Relaxed point defects in Cd2ZnTe2Se (Cmc21)

Each is one defect in a periodic cell, named by the atoms that it adds and removes. Nearby atoms may have rearranged, and its site needn't be the most stable one. Unless it was free, the lattice is the bulk crystal's, which may come from another functional.

Cr in place of one Cd atom (Cd15CrSe8Te16Zn8, charge +4, atomic moments summing to 3.3 μB), relaxed in r2SCAN:
48
Lattice="0 -7.6351 7.1929 0 -7.6351 -7.1929 13.3717 0 0" pbc="T T T"
Zn 0.043 -4.947 -3.79
Zn 6.692 -8.732 -3.745
Cd 11.278 -8.978 -3.596
Cd 2.134 -8.941 -3.622
Cd 4.574 -5.185 -3.602
Cd 8.777 -5.158 -3.584
Te 11.306 -6.242 -2.855
Te 4.6 -10.077 -2.829
Te 8.786 -10.078 -2.819
Te 2.1 -6.259 -2.786
Se 0.045 -10.314 -2.685
Se 6.679 -6.532 -2.646
Zn 6.701 -14.24 -0.195
Zn 0.055 -10.32 -0.225
Zn 6.643 -6.548 -0.169
Zn 13.33 -2.705 -0.201
Cd 11.232 -13.956 -0.047
Cd 4.525 -10.078 -0.01
Cd 8.767 -10.102 -0.003
Cd 2.091 -6.283 0.026
Cd 11.33 -6.279 -0.009
Cd 4.632 -2.481 -0.01
Cd 8.765 -2.503 -0.001
Cr 2.07 -13.885 0.108
Te 4.478 -12.92 0.696
Te 11.316 -9.042 0.73
Te 8.781 -5.239 0.746
Te 2.102 -1.211 0.678
Te 8.742 -12.834 0.777
Te 4.573 -5.185 0.827
Te 11.271 -1.39 0.769
Se 0.113 -12.612 0.854
Te 2.073 -8.978 0.855
Se 6.653 -8.758 0.935
Se 0.047 -4.874 0.987
Se 6.693 -1.118 0.974
Zn 6.686 -8.723 3.399
Zn 13.329 -4.879 3.456
Cd 11.287 -9.009 3.554
Cd 8.77 -5.158 3.564
Cd 2.108 -8.988 3.68
Cd 4.595 -5.176 3.654
Te 11.28 -6.271 4.332
Te 4.627 -10.096 4.355
Te 8.779 -10.06 4.366
Se 0.005 -10.378 4.523
Se 6.7 -6.544 4.543
Te 2.075 -6.253 4.64

Cr in place of one Cd atom (Cd15CrSe8Te16Zn8, charge +2, atomic moments summing to 2 μB), relaxed in r2SCAN:
48
Lattice="0 -7.6351 7.1929 0 -7.6351 -7.1929 13.3717 0 0" pbc="T T T"
Zn 0.03 -4.948 -3.77
Zn 6.692 -8.736 -3.737
Cd 11.26 -8.967 -3.581
Cd 2.123 -8.949 -3.621
Cd 4.571 -5.191 -3.596
Cd 8.774 -5.154 -3.581
Te 11.295 -6.244 -2.85
Te 4.584 -10.079 -2.831
Te 8.773 -10.083 -2.836
Te 2.095 -6.261 -2.807
Se 0.032 -10.312 -2.68
Se 6.672 -6.529 -2.656
Zn 6.717 -14.243 -0.204
Zn 0.052 -10.304 -0.21
Zn 6.673 -6.546 -0.167
Zn 13.326 -2.707 -0.192
Cd 11.223 -13.965 -0.048
Cd 4.543 -10.071 -0.009
Cd 8.78 -10.1 -0.013
Cd 2.104 -6.281 0.014
Cd 11.335 -6.285 -0.005
Cd 4.637 -2.496 -0.018
Cd 8.773 -2.506 -0.014
Cr 2.072 -13.882 0.115
Te 4.474 -12.921 0.692
Te 11.311 -9.042 0.742
Te 8.795 -5.235 0.734
Te 2.105 -1.206 0.672
Te 8.737 -12.825 0.77
Te 2.085 -8.984 0.846
Te 4.575 -5.191 0.824
Te 11.273 -1.385 0.78
Se 0.118 -12.615 0.852
Se 6.659 -8.761 0.933
Se 0.057 -4.877 0.991
Se 6.684 -1.118 0.965
Zn 6.692 -8.735 3.414
Zn 13.325 -4.875 3.47
Cd 11.28 -8.997 3.574
Cd 8.772 -5.149 3.557
Cd 2.109 -8.996 3.679
Cd 4.6 -5.167 3.653
Te 11.278 -6.267 4.333
Te 4.617 -10.099 4.351
Te 8.778 -10.064 4.353
Se 0.003 -10.369 4.53
Se 6.696 -6.544 4.532
Te 2.079 -6.256 4.653

Cr in place of one Cd atom (Cd15CrSe8Te16Zn8, atomic moments summing to 3.3 μB), relaxed in r2SCAN:
48
Lattice="0 -7.6351 7.1929 0 -7.6351 -7.1929 13.3717 0 0" pbc="T T T"
Zn 6.69 -8.74 -3.751
Zn 13.366 -4.924 -3.761
Cd 2.114 -8.989 -3.606
Cd 11.28 -8.973 -3.589
Cd 4.573 -5.195 -3.644
Cd 8.778 -5.172 -3.596
Te 4.603 -10.094 -2.832
Te 8.781 -10.086 -2.838
Te 2.084 -6.268 -2.83
Te 11.276 -6.252 -2.818
Se 0.008 -10.334 -2.653
Se 6.675 -6.535 -2.658
Zn 6.699 -14.221 -0.186
Zn 13.369 -10.351 -0.169
Zn 6.663 -6.554 -0.168
Zn 0.044 -2.654 -0.15
Cd 11.239 -13.933 -0.027
Cd 4.545 -10.173 0.002
Cd 8.778 -10.094 -0.006
Cd 2.108 -6.289 -0.009
Cd 11.324 -6.265 0.016
Cd 4.582 -2.464 -0.008
Cd 8.789 -2.506 -0.014
Cr 2.041 -13.824 0.134
Te 4.542 -12.954 0.711
Te 8.78 -5.231 0.745
Te 8.746 -12.824 0.761
Te 2.081 -9.007 0.799
Te 11.286 -9.006 0.768
Te 4.591 -5.187 0.772
Te 11.281 -1.381 0.77
Te 2.135 -1.237 0.764
Se 13.351 -12.571 0.94
Se 6.645 -8.772 0.931
Se 6.704 -1.136 0.949
Se 0.049 -4.872 0.952
Zn 6.685 -8.748 3.42
Zn 0.058 -4.907 3.444
Cd 11.299 -8.983 3.606
Cd 2.113 -8.916 3.644
Cd 4.57 -5.189 3.6
Cd 8.782 -5.174 3.573
Te 4.603 -10.106 4.342
Te 8.783 -10.08 4.347
Te 11.297 -6.245 4.336
Se 0.027 -10.347 4.549
Se 6.691 -6.547 4.524
Te 2.097 -6.209 4.516

Cr in place of one Cd atom (Cd15CrSe8Te16Zn8, charge -2, atomic moments summing to 3.3 μB), relaxed in r2SCAN:
48
Lattice="0 -7.6351 7.1929 0 -7.6351 -7.1929 13.3717 0 0" pbc="T T T"
Zn 0.016 -4.897 -3.764
Zn 6.688 -8.748 -3.744
Cd 2.101 -8.99 -3.634
Cd 11.308 -8.975 -3.567
Cd 4.606 -5.165 -3.647
Cd 8.779 -5.165 -3.601
Te 4.607 -10.079 -2.828
Te 8.791 -10.068 -2.827
Te 2.097 -6.257 -2.839
Te 11.29 -6.239 -2.833
Se 0.015 -10.359 -2.637
Se 6.693 -6.545 -2.649
Zn 6.675 -6.545 -0.169
Zn 6.621 -14.172 -0.14
Cr 2.006 -13.891 -0.067
Zn 0.001 -10.39 -0.143
Zn 0.068 -2.699 -0.142
Cd 11.322 -13.911 0.024
Cd 4.592 -10.192 0.022
Cd 8.773 -10.115 0.015
Cd 2.096 -6.306 -0.019
Cd 11.278 -6.28 0.002
Cd 4.521 -2.456 0.013
Cd 8.777 -2.473 0.01
Te 4.489 -12.904 0.724
Te 8.764 -12.852 0.74
Te 2.079 -1.273 0.734
Te 2.092 -9.023 0.754
Te 11.279 -9.008 0.771
Te 4.592 -5.194 0.754
Te 8.766 -5.204 0.772
Te 11.289 -1.386 0.765
Se 0.008 -4.92 0.938
Se 0.039 -12.569 0.955
Se 6.671 -8.745 0.952
Se 6.67 -1.12 0.952
Zn 0.06 -4.918 3.431
Zn 6.683 -8.738 3.455
Cd 11.306 -8.969 3.632
Cd 2.106 -8.922 3.608
Cd 4.574 -5.177 3.606
Cd 8.793 -5.175 3.636
Te 4.599 -10.079 4.359
Te 8.786 -10.068 4.365
Te 2.101 -6.238 4.387
Te 11.313 -6.239 4.366
Se 0.03 -10.342 4.555
Se 6.686 -6.541 4.553

Cr in place of one Cd atom (Cd15CrSe8Te16Zn8, charge -1, atomic moments summing to 3.9 μB), relaxed in r2SCAN:
48
Lattice="0 -7.6351 7.1929 0 -7.6351 -7.1929 13.3717 0 0" pbc="T T T"
Zn 0.002 -4.881 -3.794
Cd 2.105 -8.989 -3.652
Zn 6.686 -8.744 -3.748
Cd 4.599 -5.163 -3.656
Cd 11.298 -8.976 -3.6
Cd 8.782 -5.173 -3.608
Te 2.086 -6.255 -2.853
Te 4.602 -10.088 -2.826
Te 8.79 -10.078 -2.827
Te 11.289 -6.247 -2.829
Se 0.01 -10.346 -2.653
Se 6.687 -6.536 -2.645
Zn 0.007 -10.363 -0.158
Zn 6.677 -6.546 -0.156
Zn 6.634 -14.167 -0.139
Zn 0.064 -2.708 -0.14
Cr 2.013 -13.914 0.042
Cd 11.317 -13.9 0.016
Cd 4.601 -10.188 0.022
Cd 8.783 -10.114 0.013
Cd 2.101 -6.302 -0.033
Cd 11.282 -6.274 0.004
Cd 4.552 -2.471 0.02
Cd 8.793 -2.462 0.007
Te 4.512 -12.897 0.734
Te 2.097 -1.316 0.737
Te 8.769 -12.844 0.755
Te 2.104 -9.016 0.757
Te 11.282 -9 0.77
Te 4.592 -5.206 0.771
Te 8.772 -5.192 0.768
Te 11.299 -1.376 0.761
Se 0.024 -12.546 0.941
Se 0.015 -4.928 0.942
Se 6.684 -8.748 0.954
Se 6.686 -1.117 0.953
Zn 6.682 -8.74 3.45
Zn 0.064 -4.924 3.429
Cd 11.299 -8.967 3.609
Cd 2.099 -8.917 3.593
Cd 4.532 -5.196 3.609
Cd 8.778 -5.177 3.606
Te 4.594 -10.083 4.367
Te 8.787 -10.08 4.364
Te 11.295 -6.239 4.361
Se 6.675 -6.534 4.549
Te 2.078 -6.254 4.462
Se 0.018 -10.335 4.553

Cr in place of one Cd atom (Cd15CrSe8Te16Zn8, charge +1, atomic moments summing to 2.7 μB), relaxed in r2SCAN:
48
Lattice="0 -7.6351 7.1929 0 -7.6351 -7.1929 13.3717 0 0" pbc="T T T"
Zn 6.69 -8.735 -3.755
Cd 4.565 -5.202 -3.657
Zn 13.364 -4.912 -3.739
Cd 11.27 -8.974 -3.575
Cd 2.106 -8.945 -3.639
Cd 8.775 -5.165 -3.59
Te 4.579 -10.08 -2.856
Te 8.77 -10.085 -2.842
Te 2.083 -6.252 -2.823
Te 11.281 -6.249 -2.816
Se 6.663 -6.529 -2.669
Se 0.03 -10.322 -2.649
Zn 6.705 -14.236 -0.212
Zn 0.011 -10.321 -0.166
Zn 6.661 -6.543 -0.178
Zn 13.361 -2.689 -0.145
Cd 11.214 -13.947 -0.017
Cd 4.535 -10.108 -0.026
Cd 8.78 -10.097 -0.015
Cd 2.112 -6.286 -0.002
Cd 11.339 -6.264 0.025
Cd 4.626 -2.48 -0.034
Cd 8.784 -2.508 -0.025
Cr 2.027 -13.837 0.136
Te 4.505 -12.943 0.652
Te 8.786 -5.231 0.729
Te 2.138 -1.212 0.67
Te 8.726 -12.82 0.766
Te 2.081 -8.992 0.828
Te 11.288 -9.011 0.762
Te 4.581 -5.183 0.801
Te 11.269 -1.385 0.786
Se 0.01 -12.584 0.936
Se 6.648 -8.766 0.911
Se 6.702 -1.128 0.945
Se 0.075 -4.88 1.017
Zn 6.703 -8.751 3.394
Zn 0.011 -4.909 3.519
Cd 11.292 -8.989 3.592
Cd 4.607 -5.184 3.631
Cd 8.786 -5.159 3.552
Cd 2.132 -8.991 3.663
Te 4.634 -10.123 4.325
Te 8.79 -10.075 4.34
Te 11.285 -6.262 4.355
Se 6.712 -6.557 4.511
Se 0.015 -10.345 4.564
Te 2.129 -6.272 4.621

Cr in place of one Cd atom (Cd15CrSe8Te16Zn8, charge +2, atomic moments summing to 2 μB), relaxed in HSE06:
48
Lattice="0 -7.6351 7.1929 0 -7.6351 -7.1929 13.3717 0 0" pbc="T T T"
Zn 6.69 -8.767 -3.768
Zn 0.008 -4.974 -3.792
Cd 2.125 -8.959 -3.618
Cd 11.253 -8.984 -3.578
Cd 4.56 -5.208 -3.589
Cd 8.779 -5.174 -3.567
Te 4.578 -10.088 -2.817
Te 8.78 -10.101 -2.828
Te 2.089 -6.276 -2.808
Te 11.286 -6.266 -2.835
Se 0.032 -10.315 -2.681
Se 6.671 -6.54 -2.672
Zn 6.716 -14.176 -0.201
Zn 0.017 -10.275 -0.209
Zn 6.682 -6.509 -0.182
Zn 13.358 -2.668 -0.195
Cd 11.213 -13.949 -0.038
Cd 4.532 -10.068 0.002
Cd 8.783 -10.082 -0.006
Cd 2.11 -6.272 0.016
Cd 11.33 -6.263 0.004
Cd 4.659 -2.492 -0.012
Cd 8.793 -2.491 -0.001
Cr 2.046 -13.866 0.055
Te 4.464 -12.919 0.699
Te 2.16 -1.201 0.67
Te 8.752 -12.799 0.789
Se 0.076 -12.596 0.838
Te 2.079 -8.978 0.845
Te 11.291 -9.006 0.76
Te 4.574 -5.181 0.832
Te 8.803 -5.213 0.754
Te 11.281 -1.367 0.785
Se 6.653 -8.754 0.923
Se 6.698 -1.096 0.941
Se 0.055 -4.871 0.98
Zn 6.694 -8.784 3.405
Zn 13.339 -4.899 3.465
Cd 11.273 -9.007 3.588
Cd 8.777 -5.169 3.576
Cd 2.109 -9.022 3.678
Cd 4.605 -5.173 3.665
Te 11.28 -6.279 4.348
Te 4.607 -10.122 4.359
Te 8.792 -10.095 4.368
Se 0 -10.379 4.524
Se 6.697 -6.564 4.528
Te 2.086 -6.279 4.606

Cr in place of one Cd atom (Cd15CrSe8Te16Zn8, charge +1, atomic moments summing to 2.7 μB), loosely relaxed in HSE06:
48
Lattice="0 -7.6351 7.1929 0 -7.6351 -7.1929 13.3717 0 0" pbc="T T T"
Zn 6.693 -8.777 -3.778
Zn 13.364 -4.965 -3.772
Cd 2.118 -8.954 -3.632
Cd 11.259 -8.984 -3.566
Cd 4.561 -5.222 -3.64
Cd 8.784 -5.183 -3.572
Te 4.572 -10.097 -2.836
Te 8.778 -10.105 -2.826
Te 2.089 -6.272 -2.813
Te 11.279 -6.269 -2.799
Se 0.031 -10.312 -2.665
Se 6.666 -6.547 -2.682
Zn 6.698 -14.167 -0.2
Zn 0.001 -10.293 -0.185
Zn 6.674 -6.508 -0.187
Zn 13.368 -2.654 -0.181
Cd 11.201 -13.94 -0.004
Cr 2.008 -13.844 0.044
Cd 4.525 -10.095 -0.01
Cd 8.784 -10.076 -0.002
Cd 2.116 -6.274 0.01
Cd 11.335 -6.249 0.036
Cd 4.633 -2.467 -0.017
Cd 8.799 -2.49 -0.006
Te 4.461 -12.933 0.656
Te 2.151 -1.187 0.665
Te 8.738 -12.793 0.787
Te 2.079 -8.98 0.833
Te 11.285 -8.987 0.777
Te 4.58 -5.168 0.809
Te 8.796 -5.208 0.753
Te 11.278 -1.37 0.799
Se 0.004 -12.583 0.9
Se 6.644 -8.757 0.912
Se 6.708 -1.104 0.926
Se 0.071 -4.863 0.994
Zn 6.699 -8.788 3.398
Zn 0 -4.91 3.495
Cd 11.285 -9.004 3.605
Cd 4.625 -5.188 3.64
Cd 8.798 -5.177 3.576
Cd 2.134 -9.024 3.666
Te 4.62 -10.146 4.346
Te 8.795 -10.098 4.362
Te 11.286 -6.279 4.369
Se 0.013 -10.371 4.535
Se 6.713 -6.566 4.518
Te 2.135 -6.29 4.564

Cr in place of one Cd atom (Cd15CrSe8Te16Zn8, atomic moments summing to 3.4 μB), loosely relaxed in HSE06:
48
Lattice="0 -7.6351 7.1929 0 -7.6351 -7.1929 13.3717 0 0" pbc="T T T"
Zn 6.692 -8.776 -3.781
Zn 0.002 -4.961 -3.785
Cd 2.118 -9.007 -3.608
Cd 11.28 -8.988 -3.58
Cd 4.572 -5.197 -3.624
Cd 8.787 -5.186 -3.583
Te 4.599 -10.101 -2.809
Te 8.79 -10.099 -2.827
Te 2.095 -6.288 -2.824
Te 11.279 -6.269 -2.807
Se 0.01 -10.351 -2.657
Se 6.678 -6.546 -2.673
Zn 6.695 -14.141 -0.181
Zn 0.003 -10.318 -0.174
Zn 6.679 -6.504 -0.182
Zn 0.023 -2.66 -0.176
Cd 11.23 -13.927 -0.003
Cr 2.032 -13.839 0.008
Cd 4.561 -10.149 0.025
Cd 8.787 -10.073 0.004
Cd 2.122 -6.278 0.005
Cd 11.311 -6.258 0.023
Cd 8.796 -2.478 0.003
Cd 4.567 -2.431 0.011
Te 4.529 -12.906 0.722
Te 2.1 -1.247 0.747
Te 8.766 -12.797 0.777
Te 2.096 -8.995 0.801
Te 11.286 -8.986 0.781
Te 4.595 -5.159 0.785
Te 8.792 -5.196 0.766
Te 11.279 -1.37 0.784
Se 13.347 -12.577 0.913
Se 6.661 -8.745 0.926
Se 0.036 -4.891 0.947
Se 6.701 -1.101 0.926
Zn 6.688 -8.783 3.413
Zn 0.01 -4.95 3.43
Cd 2.119 -8.953 3.645
Cd 11.293 -9.006 3.611
Cd 4.587 -5.188 3.617
Cd 8.788 -5.184 3.597
Te 4.595 -10.116 4.369
Te 8.792 -10.101 4.365
Te 11.278 -6.28 4.366
Se 0.025 -10.363 4.531
Se 6.695 -6.557 4.526
Te 2.099 -6.243 4.452

Cr in place of one Cd atom (Cd15CrSe8Te16Zn8, charge -1, atomic moments summing to 3.9 μB), loosely relaxed in HSE06:
48
Lattice="0 -7.6351 7.1929 0 -7.6351 -7.1929 13.3717 0 0" pbc="T T T"
Zn 6.688 -8.783 -3.775
Zn -0.001 -4.944 -3.78
Cd 2.112 -9.009 -3.644
Cd 11.294 -8.994 -3.59
Cd 4.598 -5.172 -3.647
Cd 8.791 -5.182 -3.598
Te 4.599 -10.104 -2.804
Te 8.8 -10.093 -2.816
Te 2.107 -6.284 -2.84
Te 11.27 -6.277 -2.809
Se 0.008 -10.364 -2.662
Se 6.692 -6.549 -2.67
Zn 6.662 -14.12 -0.161
Zn 0.003 -10.321 -0.168
Zn 6.689 -6.51 -0.18
Zn 0.052 -2.678 -0.165
Cd 11.314 -13.895 0.025
Cr 1.963 -13.83 0.008
Cd 4.603 -10.175 0.036
Cd 8.797 -10.103 0.021
Cd 2.109 -6.294 -0.015
Cd 11.274 -6.275 0.016
Cd 4.544 -2.456 0.03
Cd 8.801 -2.45 0.013
Te 4.516 -12.884 0.737
Te 2.093 -1.271 0.731
Te 8.8 -12.824 0.767
Te 2.119 -9.008 0.765
Te 11.272 -8.985 0.787
Te 4.598 -5.194 0.781
Te 8.784 -5.175 0.78
Te 11.29 -1.357 0.775
Se 6.693 -8.738 0.932
Se 0.005 -4.922 0.923
Se 6.691 -1.1 0.928
Se 13.342 -12.506 0.956
Zn 6.685 -8.775 3.424
Zn 0.036 -4.969 3.413
Cd 11.295 -8.984 3.618
Cd 2.107 -8.942 3.598
Cd 4.536 -5.204 3.621
Cd 8.788 -5.185 3.617
Te 4.59 -10.097 4.379
Te 8.798 -10.094 4.369
Te 2.078 -6.271 4.43
Te 11.275 -6.27 4.385
Se 0.016 -10.355 4.531
Se 6.686 -6.545 4.528

Cr in place of one Cd atom (Cd15CrSe8Te16Zn8, charge +4, atomic moments summing to 3.4 μB), loosely relaxed in HSE06:
48
Lattice="0 -7.6351 7.1929 0 -7.6351 -7.1929 13.3717 0 0" pbc="T T T"
Zn 6.686 -8.769 -3.778
Zn 0.014 -4.976 -3.804
Cd 2.13 -8.953 -3.611
Cd 11.27 -8.998 -3.591
Cd 4.557 -5.207 -3.586
Cd 8.776 -5.18 -3.572
Te 4.591 -10.093 -2.82
Te 8.788 -10.096 -2.81
Te 2.089 -6.276 -2.787
Te 11.29 -6.267 -2.838
Se 0.038 -10.327 -2.69
Se 6.675 -6.547 -2.666
Zn 6.707 -14.169 -0.199
Zn 0.019 -10.283 -0.225
Zn 6.671 -6.51 -0.186
Zn 13.354 -2.666 -0.205
Cd 11.222 -13.947 -0.04
Cd 4.517 -10.061 -0.005
Cd 8.765 -10.084 0.002
Cd 2.101 -6.274 0.026
Cd 11.33 -6.26 0
Cd 4.653 -2.477 -0.008
Cd 8.781 -2.484 0.011
Cr 2.063 -13.855 0.058
Te 4.477 -12.897 0.709
Te 2.145 -1.196 0.68
Te 8.759 -12.804 0.797
Se 0.084 -12.597 0.838
Te 11.293 -9.011 0.752
Te 4.582 -5.172 0.829
Te 8.8 -5.211 0.77
Te 11.276 -1.372 0.781
Te 2.069 -8.971 0.857
Se 6.651 -8.748 0.925
Se 6.702 -1.091 0.944
Se 0.049 -4.867 0.971
Zn 6.685 -8.78 3.393
Zn 13.342 -4.914 3.443
Cd 11.278 -9.019 3.572
Cd 8.769 -5.176 3.582
Cd 2.109 -9.024 3.679
Cd 4.608 -5.183 3.658
Te 11.276 -6.283 4.346
Te 4.616 -10.124 4.367
Te 8.79 -10.089 4.383
Se 13.368 -10.388 4.516
Se 6.702 -6.567 4.533
Te 2.089 -6.278 4.602

Cr in place of one Cd atom (Cd15CrSe8Te16Zn8, charge -2, atomic moments summing to 3.3 μB), loosely relaxed in HSE06:
48
Lattice="0 -7.6351 7.1929 0 -7.6351 -7.1929 13.3717 0 0" pbc="T T T"
Zn 6.691 -8.777 -3.78
Zn 0.008 -4.948 -3.766
Cd 2.109 -9.004 -3.631
Cd 11.306 -8.99 -3.561
Cd 4.602 -5.178 -3.641
Cd 8.789 -5.178 -3.588
Te 4.605 -10.096 -2.822
Te 8.8 -10.084 -2.825
Te 2.11 -6.28 -2.829
Te 11.277 -6.266 -2.818
Se 0.017 -10.376 -2.662
Se 6.695 -6.553 -2.669
Zn 6.654 -14.126 -0.171
Zn -0.001 -10.332 -0.167
Zn 6.688 -6.501 -0.187
Zn 0.042 -2.673 -0.176
Cd 11.31 -13.91 0.022
Cr 1.955 -13.838 0.022
Cd 4.591 -10.18 0.023
Cd 8.786 -10.104 0.01
Cd 2.105 -6.293 -0.015
Cd 11.274 -6.276 0.002
Cd 8.788 -2.464 0.002
Cd 4.521 -2.446 0.013
Te 4.512 -12.884 0.738
Te 2.077 -1.28 0.743
Te 8.788 -12.826 0.766
Te 2.107 -9 0.774
Te 11.269 -8.988 0.792
Te 4.591 -5.179 0.774
Te 8.787 -5.183 0.787
Te 11.274 -1.372 0.786
Se 6.68 -8.736 0.923
Se 0.004 -4.917 0.917
Se 6.681 -1.108 0.918
Se 13.337 -12.515 0.962
Zn 6.688 -8.771 3.422
Zn 0.047 -4.968 3.412
Cd 11.301 -8.986 3.639
Cd 2.115 -8.935 3.622
Cd 4.562 -5.194 3.621
Cd 8.806 -5.183 3.64
Te 4.601 -10.101 4.365
Te 8.796 -10.089 4.365
Te 2.097 -6.257 4.426
Te 11.3 -6.266 4.376
Se 0.027 -10.359 4.527
Se 6.695 -6.548 4.523
